Relaxed crystal structures

YFeSbO6 (P312), relaxed in r2SCAN+U:
{"group": "P312", "cell": {"a": 5.123, "c": 4.897}, "sites": [["Y", "1a", 0, 0, 0], ["Fe", "1d", "1/3", "2/3", 0.5], ["Sb", "1f", "2/3", "1/3", 0.5], ["O", "6l", 0.0048, 0.3647, 0.279]]}

LaFeTeO6 (P312), relaxed in r2SCAN+U:
{"group": "P312", "cell": {"a": 5.219, "c": 5.194}, "sites": [["La", "1a", 0, 0, 0], ["Fe", "1d", "1/3", "2/3", 0.5], ["Te", "1f", "2/3", "1/3", 0.5], ["O", "6l", -0.0142, 0.3645, 0.2903]]}

FeGaTeO6 (Cmmm), relaxed in r2SCAN+U:
{"group": "Cmmm", "cell": {"a": 6.497, "b": 6.487, "c": 9.056}, "sites": [["Te", "2a", 0, 0, 0], ["Te", "2c", 0.5, 0, 0.5], ["Fe", "4k", 0, 0, 0.3343], ["Ga", "4l", 0, 0.5, 0.1643], ["O", "4g", 0.3001, 0, 0], ["O", "8o", 0.309, 0, 0.3369], ["O", "4j", 0, 0.2029, 0.5], ["O", "8n", 0, 0.194, 0.1603]]}

LaFeIrO6 (P312), relaxed in r2SCAN+U:
{"group": "P312", "cell": {"a": 5.201, "c": 5.139}, "sites": [["La", "1a", 0, 0, 0], ["Fe", "1d", "1/3", "2/3", 0.5], ["Ir", "1f", "2/3", "1/3", 0.5], ["O", "6l", -0.0116, 0.3651, 0.2907]]}

FeScIrO6 (P3), relaxed in r2SCAN+U:
{"group": "P3", "cell": {"a": 5.084, "c": 8.87}, "sites": [["Fe", "1a", 0, 0, 0], ["Fe", "1b", "1/3", "2/3", 0.2409], ["Ir", "1c", "2/3", "1/3", 0.2397], ["Sc", "1a", 0, 0, 0.4943], ["Ir", "1b", "1/3", "2/3", 0.754], ["Sc", "1c", "2/3", "1/3", 0.7524], ["O", "3d", -0.0123, 0.333, 0.1237], ["O", "3d", -0.3443, 0.0112, 0.3593], ["O", "3d", 0.0224, 0.3542, 0.6298], ["O", "3d", -0.3457, -0.0234, 0.8741]]}

FeGaIrO6 (Cmmm), relaxed in r2SCAN+U:
{"group": "Cmmm", "cell": {"a": 6.366, "b": 6.429, "c": 9.114}, "sites": [["Ir", "2a", 0, 0, 0], ["Ir", "2c", 0.5, 0, 0.5], ["Fe", "4k", 0, 0, 0.3328], ["Ga", "4l", 0, 0.5, 0.1649], ["O", "4g", 0.3008, 0, 0], ["O", "8o", 0.306, 0, 0.3334], ["O", "4j", 0, 0.208, 0.5], ["O", "8n", 0, 0.1937, 0.1602]]}

LaFeIrO6 (P21/m), relaxed in r2SCAN+U:
{"group": "P2_1/m", "cell": {"a": 5.369, "b": 5.361, "c": 8.137, "beta": 90.37}, "sites": [["La", "2e", 0.2481, 0.25, 0.4999], ["Fe", "2e", 0.7441, 0.25, 0.7963], ["Ir", "2e", 0.751, 0.25, 0.2429], ["O", "2e", 0.7086, 0.25, 0.0182], ["O", "2e", 0.7804, 0.25, 0.4858], ["O", "4f", 0.0021, 0.0021, 0.7407], ["O", "4f", 0.4982, 0.0009, 0.2874]]}

LaFeRhO6 (P21/m), relaxed in r2SCAN+U:
{"group": "P2_1/m", "cell": {"a": 5.321, "b": 5.324, "c": 8.17, "beta": 90.49}, "sites": [["La", "2e", 0.2507, 0.25, 0.5007], ["Fe", "2e", 0.7364, 0.25, 0.7975], ["Rh", "2e", 0.7549, 0.25, 0.2393], ["O", "2e", 0.6942, 0.25, 0.0179], ["O", "2e", 0.7864, 0.25, 0.4825], ["O", "4f", 0.003, 0.0069, 0.7457], ["O", "4f", 0.4944, 0.0005, 0.2897]]}

LaFeRuO6 (P21/m), relaxed in r2SCAN+U:
{"group": "P2_1/m", "cell": {"a": 5.435, "b": 5.413, "c": 7.808, "beta": 89.08}, "sites": [["La", "2e", 0.2473, 0.25, 0.5006], ["Fe", "2e", 0.7383, 0.25, 0.7666], ["Ru", "2e", 0.7587, 0.25, 0.2315], ["O", "2e", 0.7025, 0.25, 0.0092], ["O", "2e", 0.7961, 0.25, 0.4998], ["O", "4f", 0.0026, -0.0043, 0.7548], ["O", "4f", 0.5093, 0.0055, 0.2909]]}

FeTiRuO6 (Cmmm), relaxed in r2SCAN+U:
{"group": "Cmmm", "cell": {"a": 6.51, "b": 6.465, "c": 8.991}, "sites": [["Ru", "2a", 0, 0, 0], ["Ru", "2c", 0.5, 0, 0.5], ["Fe", "4k", 0, 0, 0.3364], ["Ti", "4l", 0, 0.5, 0.1694], ["O", "4g", 0.3032, 0, 0], ["O", "8o", 0.3072, 0, 0.3322], ["O", "4j", 0, 0.2038, 0.5], ["O", "8n", 0, 0.1963, 0.1614]]}

FeTiRuO6 (P21), relaxed in r2SCAN+U:
{"group": "P2_1", "cell": {"a": 5.492, "b": 4.599, "c": 7.55, "beta": 94.26}, "sites": [["Ru", "2a", 0.4066, 0, 0.6698], ["Fe", "2a", 0.7541, -0.0044, 0.0013], ["Ti", "2a", 0.0906, -0.0039, 0.3224], ["O", "2a", 0.7026, 0.7964, 0.7623], ["O", "2a", 0.0549, 0.807, 0.1061], ["O", "2a", 0.3849, 0.7989, 0.4363], ["O", "2a", 0.4438, 0.1905, 0.8915], ["O", "2a", 0.7942, 0.2018, 0.2382], ["O", "2a", 0.1191, 0.1915, 0.5656]]}

FeThRuO6 (P21/m), relaxed in r2SCAN+U:
{"group": "P2_1/m", "cell": {"a": 5.406, "b": 5.376, "c": 7.961, "beta": 90.3}, "sites": [["Th", "2e", 0.2419, 0.25, 0.4995], ["Fe", "2e", 0.7456, 0.25, 0.7903], ["Ru", "2e", 0.7507, 0.25, 0.241], ["O", "2e", 0.6972, 0.25, 0.015], ["O", "2e", 0.7989, 0.25, 0.4941], ["O", "4f", 0.002, 0.0018, 0.7343], ["O", "4f", 0.4986, 0.0004, 0.3052]]}

FeInIrO6 (P3), relaxed in r2SCAN+U:
{"group": "P3", "cell": {"a": 5.163, "c": 8.821}, "sites": [["Fe", "1a", 0, 0, 0], ["Fe", "1b", "1/3", "2/3", 0.2328], ["Ir", "1c", "2/3", "1/3", 0.238], ["In", "1a", 0, 0, 0.4897], ["Ir", "1b", "1/3", "2/3", 0.7478], ["In", "1c", "2/3", "1/3", 0.7638], ["O", "3d", -0.0152, 0.3314, 0.122], ["O", "3d", -0.3554, 0.0085, 0.3557], ["O", "3d", 0.0226, 0.3658, 0.625], ["O", "3d", -0.3461, -0.0372, 0.8733]]}

BiFeIrO6 (P312), relaxed in r2SCAN+U:
{"group": "P312", "cell": {"a": 5.198, "c": 4.84}, "sites": [["Bi", "1a", 0, 0, 0], ["Fe", "1d", "1/3", "2/3", 0.5], ["Ir", "1f", "2/3", "1/3", 0.5], ["O", "6l", 0.373, 0.0102, 0.2794]]}

YFeIrO6 (P312), relaxed in r2SCAN+U:
{"group": "P312", "cell": {"a": 5.142, "c": 4.826}, "sites": [["Y", "1a", 0, 0, 0], ["Fe", "1d", "1/3", "2/3", 0.5], ["Ir", "1f", "2/3", "1/3", 0.5], ["O", "6l", -0.0121, 0.3525, 0.2795]]}

FeScIrO6 (P312), relaxed in r2SCAN+U:
{"group": "P312", "cell": {"a": 5.065, "c": 4.522}, "sites": [["Sc", "1a", 0, 0, 0], ["Fe", "1d", "1/3", "2/3", 0.5], ["Ir", "1f", "2/3", "1/3", 0.5], ["O", "6l", -0.0114, 0.3409, 0.2665]]}

FeScIrO6 (P42nm), relaxed in r2SCAN+U:
{"group": "P4_2nm", "cell": {"a": 4.654, "c": 9.206}, "sites": [["Ir", "2a", 0, 0, 0], ["Fe", "2a", 0, 0, 0.338], ["Sc", "2a", 0, 0, 0.6688], ["O", "4c", 0.2925, 0.2925, 0.9974], ["O", "4c", 0.3022, 0.3022, 0.3459], ["O", "4c", 0.3144, 0.3144, 0.6616]]}
